Relaxed structures from a DFT study of the Ge vacancy at the Lomer edge dislocation in Ge (Fd-3m)

They can include metastable forms and reference structures, such as a clean host or a free molecule. Learned potentials proposed many of the starting structures, and made any amorphous part.

The defect in the dipole's cell (Ge559, charge -1, net moment 1 μB), relaxed in r2SCAN:
559
Lattice="19.962 -20.1924 -2.0262 19.9653 20.1924 1.9898 0 0 16.0607" pbc="T T T"
Ge 20.04 -18.036 -0.019
Ge 22.145 -16.592 -0.022
Ge 18.162 -16.549 -0.02
Ge 20.487 -12.265 -0.02
Ge 24.497 -12.269 -0.025
Ge 16.588 -12.203 -0.015
Ge 12.657 -12.081 -0.011
Ge 14.665 -10.754 -0.011
Ge 18.56 -10.782 -0.015
Ge 22.498 -10.814 -0.021
Ge 26.567 -10.848 -0.026
Ge 8.644 -6.782 -0.004
Ge 12.654 -6.761 -0.007
Ge 16.563 -6.545 0.012
Ge 20.406 -6.466 -0.015
Ge 24.439 -6.451 -0.027
Ge 28.57 -6.324 -0.036
Ge 32.659 -6.31 -0.033
Ge 10.644 -5.48 -0.005
Ge 6.781 -5.272 -0.004
Ge 14.522 -5.246 -0.001
Ge 18.408 -4.967 0.035
Ge 22.354 -5.021 -0.011
Ge 26.426 -4.976 -0.031
Ge 34.817 -4.96 -0.032
Ge 30.612 -4.779 -0.029
Ge 9.4 -1.315 -0.008
Ge 11.893 -1.314 -0.009
Ge 5.634 -0.826 -0.004
Ge 15.665 -0.805 -0.008
Ge 1.601 -0.75 -0.002
Ge 19.688 -0.749 -0.007
Ge 23.714 -0.727 0.02
Ge 37.489 -0.694 -0.036
Ge 27.82 -0.561 -0.019
Ge 33.384 -0.554 -0.032
Ge 19.68 -19.446 1.989
Ge 22.329 -15.156 1.986
Ge 18.35 -15.13 1.989
Ge 20.389 -13.695 1.987
Ge 24.419 -13.737 1.983
Ge 16.513 -13.578 1.992
Ge 10.642 -9.429 1.998
Ge 14.673 -9.406 1.994
Ge 18.568 -9.381 1.991
Ge 22.503 -9.357 1.984
Ge 26.571 -9.343 1.981
Ge 30.606 -9.339 1.978
Ge 8.619 -8.119 2.002
Ge 12.658 -8.099 1.998
Ge 16.602 -7.952 1.997
Ge 20.497 -7.899 1.993
Ge 24.508 -7.912 1.986
Ge 28.588 -7.831 1.98
Ge 10.658 -4.173 2.001
Ge 6.877 -3.906 2.003
Ge 14.457 -3.874 2.003
Ge 22.199 -3.562 1.98
Ge 26.303 -3.522 1.965
Ge 34.951 -3.495 1.976
Ge 30.612 -3.239 1.975
Ge 8.883 -2.601 2.003
Ge 12.434 -2.597 2.001
Ge 5.193 -2.225 2.004
Ge 16.142 -2.183 2.008
Ge 37.147 -2.113 1.972
Ge 28.253 -1.983 1.984
Ge 32.978 -1.974 1.976
Ge 8.269 1.971 2.001
Ge 13.003 1.973 1.997
Ge 4.099 2.111 2.005
Ge 17.122 2.17 1.997
Ge 25.113 2.158 2.027
Ge 36.053 2.223 1.973
Ge 28.813 2.589 1.984
Ge 32.367 2.602 1.98
Ge 10.636 3.235 1.998
Ge 6.296 3.493 2.001
Ge 14.947 3.521 1.982
Ge 19.066 3.617 1.964
Ge 26.785 3.864 1.992
Ge 34.372 3.907 1.975
Ge 30.587 4.17 1.98
Ge 8.615 7.825 1.998
Ge 12.658 7.828 1.994
Ge 16.733 7.919 1.992
Ge 20.749 7.897 1.995
Ge 24.64 7.942 1.995
Ge 28.585 8.093 1.984
Ge 10.64 9.335 1.996
Ge 14.672 9.346 1.993
Ge 18.744 9.357 1.992
Ge 22.678 9.378 1.991
Ge 26.569 9.398 1.989
Ge 30.601 9.423 1.982
Ge 24.733 13.575 1.988
Ge 16.826 13.735 1.993
Ge 20.856 13.692 1.991
Ge 22.895 15.126 1.989
Ge 18.917 15.153 1.991
Ge 18.296 -3.478 2.053
Ge 24.155 -2.123 2.05
Ge 20.201 -1.937 2.132
Ge 22.948 3.454 2.075
Ge 20.998 1.955 2.154
Ge 20.041 -18.036 3.996
Ge 22.146 -16.592 3.993
Ge 18.162 -16.549 3.996
Ge 20.489 -12.265 3.994
Ge 24.497 -12.268 3.991
Ge 16.588 -12.203 3.998
Ge 12.657 -12.081 4
Ge 14.665 -10.753 3.999
Ge 18.561 -10.782 3.996
Ge 22.498 -10.812 3.991
Ge 26.568 -10.847 3.99
Ge 8.643 -6.782 4.007
Ge 12.652 -6.763 4.002
Ge 16.549 -6.565 3.997
Ge 20.418 -6.458 3.992
Ge 24.436 -6.44 3.991
Ge 28.566 -6.317 3.988
Ge 32.657 -6.307 3.985
Ge 10.644 -5.481 4.006
Ge 6.78 -5.273 4.008
Ge 14.52 -5.25 4.002
Ge 18.392 -5.001 3.993
Ge 22.36 -4.999 3.995
Ge 26.424 -4.963 3.99
Ge 34.817 -4.959 3.983
Ge 30.612 -4.775 3.987
Ge 9.416 -1.304 4.006
Ge 11.917 -1.3 4.008
Ge 5.636 -0.826 4.011
Ge 15.754 -0.757 3.999
Ge 1.603 -0.749 4.013
Ge 23.536 -0.731 3.997
Ge 37.489 -0.693 3.979
Ge 27.811 -0.575 3.988
Ge 33.385 -0.554 3.983
Ge 20.201 0.057 4.006
Ge 7.865 0.551 4.009
Ge 13.465 0.566 4.003
Ge 3.759 0.691 4.013
Ge 25.513 0.683 3.993
Ge 17.622 0.809 3.999
Ge 35.612 0.823 3.98
Ge 29.35 1.289 3.984
Ge 31.844 1.309 3.986
Ge 10.633 4.774 4.005
Ge 6.428 4.957 4.008
Ge 14.825 4.968 4.002
Ge 18.872 5.021 3.995
Ge 22.846 4.989 3.998
Ge 26.724 5.24 3.99
Ge 34.466 5.269 3.983
Ge 30.599 5.474 3.986
Ge 8.586 6.307 4.007
Ge 12.679 6.315 4.004
Ge 16.803 6.456 4.001
Ge 20.828 6.459 4
Ge 24.692 6.553 3.996
Ge 28.59 6.756 3.99
Ge 32.599 6.775 3.985
Ge 26.577 10.746 3.993
Ge 14.676 10.848 4.002
Ge 18.747 10.811 4
Ge 22.684 10.779 3.996
Ge 24.657 12.2 3.994
Ge 16.749 12.267 4.001
Ge 20.757 12.262 3.997
Ge 12.667 12.366 4.003
Ge 23.084 16.546 3.996
Ge 19.101 16.589 3.999
Ge 21.206 18.033 3.995
Ge 18.286 -3.49 5.934
Ge 24.154 -2.129 5.942
Ge 20.188 -1.953 5.858
Ge 20.983 1.942 5.855
Ge 22.941 3.439 5.917
Ge 19.679 -19.446 6.004
Ge 22.329 -15.156 6.001
Ge 18.351 -15.129 6.003
Ge 20.389 -13.695 6.001
Ge 24.419 -13.737 5.998
Ge 16.513 -13.577 6.005
Ge 10.642 -9.43 6.01
Ge 14.673 -9.406 6.004
Ge 18.568 -9.382 6.001
Ge 22.503 -9.357 5.999
Ge 26.571 -9.343 5.998
Ge 30.606 -9.338 5.996
Ge 8.62 -8.119 6.014
Ge 12.658 -8.1 6.008
Ge 16.602 -7.952 5.998
Ge 20.496 -7.898 5.995
Ge 24.508 -7.911 5.997
Ge 28.588 -7.831 5.997
Ge 10.655 -4.176 6.013
Ge 6.876 -3.907 6.014
Ge 14.454 -3.877 6.002
Ge 22.193 -3.563 6.007
Ge 26.302 -3.523 6.015
Ge 34.951 -3.495 5.991
Ge 30.611 -3.237 5.997
Ge 8.881 -2.601 6.009
Ge 12.431 -2.599 6.014
Ge 5.193 -2.226 6.019
Ge 16.14 -2.186 5.992
Ge 37.148 -2.113 5.987
Ge 28.251 -1.982 5.993
Ge 32.978 -1.974 5.99
Ge 8.268 1.971 6.017
Ge 13 1.973 6.009
Ge 4.099 2.111 6.02
Ge 17.115 2.164 6
Ge 25.113 2.153 5.958
Ge 36.053 2.222 5.988
Ge 28.81 2.587 5.985
Ge 32.367 2.602 5.992
Ge 10.635 3.237 6.013
Ge 6.296 3.494 6.016
Ge 14.943 3.522 6.023
Ge 19.055 3.614 6.028
Ge 26.782 3.862 5.988
Ge 34.371 3.905 5.991
Ge 30.584 4.167 5.991
Ge 8.615 7.826 6.015
Ge 12.658 7.829 6.013
Ge 16.734 7.919 6.009
Ge 20.748 7.897 6.001
Ge 24.64 7.942 5.994
Ge 28.584 8.092 5.994
Ge 10.64 9.336 6.014
Ge 14.672 9.346 6.011
Ge 18.744 9.358 6.008
Ge 22.678 9.378 6.001
Ge 26.568 9.397 5.999
Ge 30.6 9.422 5.994
Ge 24.733 13.575 6
Ge 16.826 13.735 6.009
Ge 20.856 13.692 6.005
Ge 22.896 15.127 6.003
Ge 18.917 15.154 6.006
Ge 22.829 4.939 7.943
Ge 20.043 -18.036 8.012
Ge 22.148 -16.591 8.008
Ge 18.166 -16.548 8.011
Ge 20.488 -12.265 8.009
Ge 24.497 -12.269 8.006
Ge 16.587 -12.203 8.012
Ge 12.656 -12.082 8.013
Ge 14.664 -10.754 8.01
Ge 18.56 -10.781 8.008
Ge 22.497 -10.814 8.005
Ge 26.567 -10.847 8.005
Ge 8.64 -6.789 8.024
Ge 12.651 -6.764 8.013
Ge 16.558 -6.55 7.985
Ge 20.404 -6.466 7.999
Ge 24.437 -6.45 8.009
Ge 28.569 -6.322 8.012
Ge 32.658 -6.306 8.002
Ge 10.641 -5.484 8.02
Ge 6.78 -5.274 8.021
Ge 14.519 -5.248 8.007
Ge 18.403 -4.971 7.956
Ge 22.352 -5.022 7.999
Ge 26.425 -4.977 8.012
Ge 34.817 -4.959 7.998
Ge 30.611 -4.778 8
Ge 9.398 -1.315 8.02
Ge 11.892 -1.313 8.022
Ge 5.634 -0.826 8.027
Ge 15.663 -0.807 8.006
Ge 19.683 -0.769 7.993
Ge 1.601 -0.749 8.028
Ge 23.717 -0.734 7.968
Ge 37.489 -0.693 7.994
Ge 27.819 -0.562 7.998
Ge 33.383 -0.554 7.997
Ge 7.862 0.551 8.024
Ge 13.425 0.555 8.015
Ge 3.757 0.691 8.028
Ge 17.535 0.715 7.992
Ge 21.559 0.741 7.986
Ge 25.579 0.802 7.996
Ge 35.611 0.823 7.996
Ge 29.351 1.309 7.999
Ge 31.846 1.312 8
Ge 10.635 4.775 8.021
Ge 6.429 4.957 8.024
Ge 14.825 4.973 8.026
Ge 18.883 5.045 8.022
Ge 26.721 5.236 7.991
Ge 34.466 5.27 7.997
Ge 30.598 5.474 7.997
Ge 8.587 6.307 8.023
Ge 12.678 6.318 8.026
Ge 16.801 6.463 8.024
Ge 20.846 6.464 8.008
Ge 24.674 6.527 7.973
Ge 28.587 6.754 7.999
Ge 32.598 6.775 7.996
Ge 26.578 10.746 8.003
Ge 14.676 10.849 8.019
Ge 18.748 10.813 8.014
Ge 22.686 10.778 8.006
Ge 24.658 12.2 8.007
Ge 16.749 12.268 8.017
Ge 20.759 12.262 8.011
Ge 12.667 12.367 8.02
Ge 23.084 16.546 8.011
Ge 19.101 16.589 8.014
Ge 21.206 18.033 8.01
Ge 19.679 -19.446 10.019
Ge 22.33 -15.155 10.017
Ge 18.352 -15.128 10.019
Ge 20.39 -13.693 10.017
Ge 24.42 -13.737 10.013
Ge 16.516 -13.574 10.022
Ge 10.639 -9.433 10.025
Ge 14.674 -9.401 10.011
Ge 18.562 -9.384 10.015
Ge 22.499 -9.36 10.012
Ge 26.571 -9.346 10.015
Ge 30.605 -9.338 10.014
Ge 8.611 -8.132 10.028
Ge 12.656 -8.099 10.022
Ge 16.605 -7.943 9.999
Ge 20.49 -7.902 10.009
Ge 24.505 -7.918 10.014
Ge 28.588 -7.834 10.015
Ge 10.638 -4.182 10.028
Ge 6.866 -3.912 10.03
Ge 14.422 -3.898 10.023
Ge 18.172 -3.631 10.01
Ge 22.156 -3.6 10.012
Ge 26.267 -3.503 10.01
Ge 34.946 -3.495 10.006
Ge 30.602 -3.241 10.009
Ge 8.867 -2.605 10.027
Ge 12.412 -2.607 10.029
Ge 5.188 -2.226 10.034
Ge 16.099 -2.207 10.016
Ge 20.05 -2.152 10.022
Ge 24.071 -2.109 10.005
Ge 37.144 -2.113 10.002
Ge 28.232 -1.971 10.009
Ge 32.972 -1.971 10.005
Ge 8.271 1.969 10.032
Ge 13.012 1.968 10.024
Ge 4.101 2.11 10.035
Ge 17.175 2.108 10.012
Ge 21.196 2.137 10.006
Ge 25.146 2.198 10.006
Ge 36.058 2.223 10.003
Ge 28.832 2.601 10.008
Ge 32.377 2.601 10.007
Ge 10.642 3.236 10.028
Ge 6.298 3.493 10.031
Ge 14.979 3.497 10.024
Ge 19.092 3.595 10.018
Ge 23.071 3.618 10.016
Ge 26.82 3.891 10.01
Ge 34.379 3.908 10.006
Ge 30.606 4.177 10.01
Ge 8.616 7.826 10.031
Ge 12.658 7.832 10.031
Ge 16.736 7.924 10.028
Ge 20.758 7.9 10.014
Ge 24.632 7.925 9.988
Ge 28.583 8.089 10.006
Ge 10.639 9.338 10.032
Ge 14.672 9.35 10.03
Ge 18.748 9.357 10.021
Ge 22.685 9.38 10.014
Ge 26.562 9.387 10.001
Ge 30.6 9.422 10.006
Ge 24.734 13.572 10.014
Ge 16.827 13.736 10.024
Ge 20.858 13.691 10.02
Ge 22.896 15.125 10.018
Ge 18.918 15.153 10.021
Ge 20.043 -18.036 12.027
Ge 22.148 -16.591 12.023
Ge 18.166 -16.548 12.026
Ge 20.485 -12.263 12.025
Ge 24.495 -12.269 12.021
Ge 16.586 -12.2 12.029
Ge 12.665 -12.07 12.034
Ge 26.568 -10.852 12.02
Ge 18.558 -10.778 12.027
Ge 22.495 -10.813 12.022
Ge 14.675 -10.735 12.032
Ge 8.633 -6.793 12.035
Ge 12.64 -6.771 12.033
Ge 16.52 -6.6 12.028
Ge 20.396 -6.483 12.023
Ge 24.428 -6.451 12.022
Ge 28.555 -6.312 12.019
Ge 32.654 -6.307 12.015
Ge 10.633 -5.488 12.035
Ge 6.775 -5.276 12.039
Ge 14.507 -5.259 12.033
Ge 18.357 -5.049 12.026
Ge 22.338 -5.027 12.026
Ge 26.401 -4.956 12.022
Ge 34.814 -4.959 12.013
Ge 30.604 -4.775 12.017
Ge 9.394 -1.317 12.036
Ge 11.888 -1.316 12.037
Ge 5.632 -0.827 12.042
Ge 15.653 -0.821 12.029
Ge 1.601 -0.75 12.043
Ge 19.679 -0.746 12.025
Ge 23.723 -0.709 12.025
Ge 37.489 -0.693 12.01
Ge 27.823 -0.558 12.02
Ge 33.384 -0.554 12.013
Ge 7.861 0.551 12.039
Ge 13.423 0.553 12.033
Ge 3.756 0.69 12.043
Ge 17.525 0.702 12.029
Ge 21.568 0.74 12.031
Ge 25.593 0.817 12.025
Ge 35.613 0.824 12.011
Ge 29.357 1.311 12.016
Ge 31.85 1.313 12.016
Ge 10.64 4.773 12.035
Ge 6.431 4.957 12.039
Ge 14.845 4.955 12.031
Ge 18.909 5.025 12.027
Ge 22.886 5.039 12.027
Ge 26.737 5.253 12.02
Ge 34.47 5.272 12.014
Ge 30.61 5.482 12.018
Ge 8.59 6.305 12.037
Ge 12.691 6.307 12.034
Ge 16.818 6.45 12.031
Ge 20.852 6.48 12.029
Ge 24.723 6.592 12.025
Ge 28.603 6.765 12.02
Ge 32.609 6.785 12.017
Ge 26.566 10.724 12.02
Ge 18.752 10.81 12.03
Ge 22.69 10.775 12.024
Ge 14.674 10.854 12.033
Ge 24.661 12.197 12.022
Ge 16.751 12.266 12.031
Ge 20.762 12.26 12.027
Ge 12.665 12.369 12.034
Ge 23.079 16.545 12.026
Ge 19.098 16.589 12.029
Ge 21.202 18.033 12.025
Ge 19.679 -19.446 14.034
Ge 22.328 -15.156 14.032
Ge 18.35 -15.128 14.034
Ge 20.388 -13.693 14.032
Ge 24.419 -13.737 14.028
Ge 16.513 -13.575 14.037
Ge 10.643 -9.428 14.047
Ge 18.563 -9.384 14.039
Ge 22.5 -9.36 14.032
Ge 26.572 -9.347 14.025
Ge 30.608 -9.342 14.019
Ge 8.62 -8.118 14.05
Ge 12.659 -8.096 14.047
Ge 20.491 -7.902 14.039
Ge 24.506 -7.918 14.03
Ge 28.589 -7.836 14.021
Ge 10.638 -4.183 14.043
Ge 6.866 -3.912 14.047
Ge 14.424 -3.897 14.043
Ge 18.175 -3.627 14.035
Ge 22.157 -3.598 14.035
Ge 26.266 -3.502 14.032
Ge 34.946 -3.496 14.021
Ge 30.602 -3.241 14.025
Ge 8.868 -2.605 14.045
Ge 12.412 -2.608 14.044
Ge 5.188 -2.226 14.049
Ge 16.101 -2.206 14.045
Ge 20.052 -2.147 14.041
Ge 24.071 -2.106 14.05
Ge 37.144 -2.113 14.017
Ge 28.232 -1.97 14.031
Ge 32.973 -1.972 14.021
Ge 8.272 1.968 14.047
Ge 13.012 1.968 14.042
Ge 17.176 2.11 14.042
Ge 21.198 2.141 14.043
Ge 25.147 2.2 14.041
Ge 36.058 2.223 14.019
Ge 28.832 2.6 14.025
Ge 32.377 2.601 14.026
Ge 10.642 3.237 14.043
Ge 6.299 3.493 14.046
Ge 14.979 3.498 14.041
Ge 19.093 3.599 14.041
Ge 23.074 3.622 14.044
Ge 26.822 3.892 14.031
Ge 34.379 3.908 14.022
Ge 30.606 4.177 14.025
Ge 8.617 7.823 14.044
Ge 12.661 7.827 14.038
Ge 16.737 7.924 14.033
Ge 20.759 7.901 14.042
Ge 28.586 8.093 14.032
Ge 10.643 9.33 14.041
Ge 14.673 9.348 14.035
Ge 18.749 9.358 14.04
Ge 22.687 9.382 14.036
Ge 26.566 9.391 14.044
Ge 30.603 9.427 14.028
Ge 24.73 13.57 14.031
Ge 16.825 13.735 14.038
Ge 20.856 13.69 14.035
Ge 22.894 15.125 14.033
Ge 18.916 15.153 14.036
Ge 14.677 -9.398 14.05
Ge 16.608 -7.94 14.06
Ge 4.101 2.11 14.05
Ge 24.636 7.93 14.057
Ge 35.612 0.823 16.026
Ge 29.353 1.308 16.033
Ge 31.847 1.311 16.033
Ge 14.827 4.972 16.039
Ge 18.883 5.049 16.033
Ge 26.724 5.238 16.049
Ge 34.467 5.272 16.03
Ge 30.601 5.478 16.034
Ge 12.68 6.315 16.043
Ge 16.801 6.464 16.037
Ge 28.591 6.758 16.041
Ge 32.602 6.782 16.03
Ge 26.579 10.746 16.044
Ge 14.677 10.848 16.045
Ge 18.748 10.813 16.047
Ge 22.686 10.778 16.045
Ge 24.659 12.2 16.041
Ge 16.749 12.267 16.046
Ge 20.759 12.262 16.043
Ge 12.667 12.364 16.047
Ge 23.08 16.544 16.041
Ge 19.098 16.588 16.044
Ge 21.203 18.033 16.041
Ge 7.863 0.551 16.055
Ge 13.426 0.556 16.052
Ge 3.757 0.69 16.058
Ge 17.533 0.721 16.067
Ge 21.562 0.764 16.082
Ge 25.58 0.804 16.054
Ge 10.636 4.773 16.051
Ge 22.837 4.948 16.109
Ge 6.429 4.957 16.054
Ge 8.587 6.305 16.052
Ge 20.848 6.466 16.05
Ge 24.681 6.534 16.073
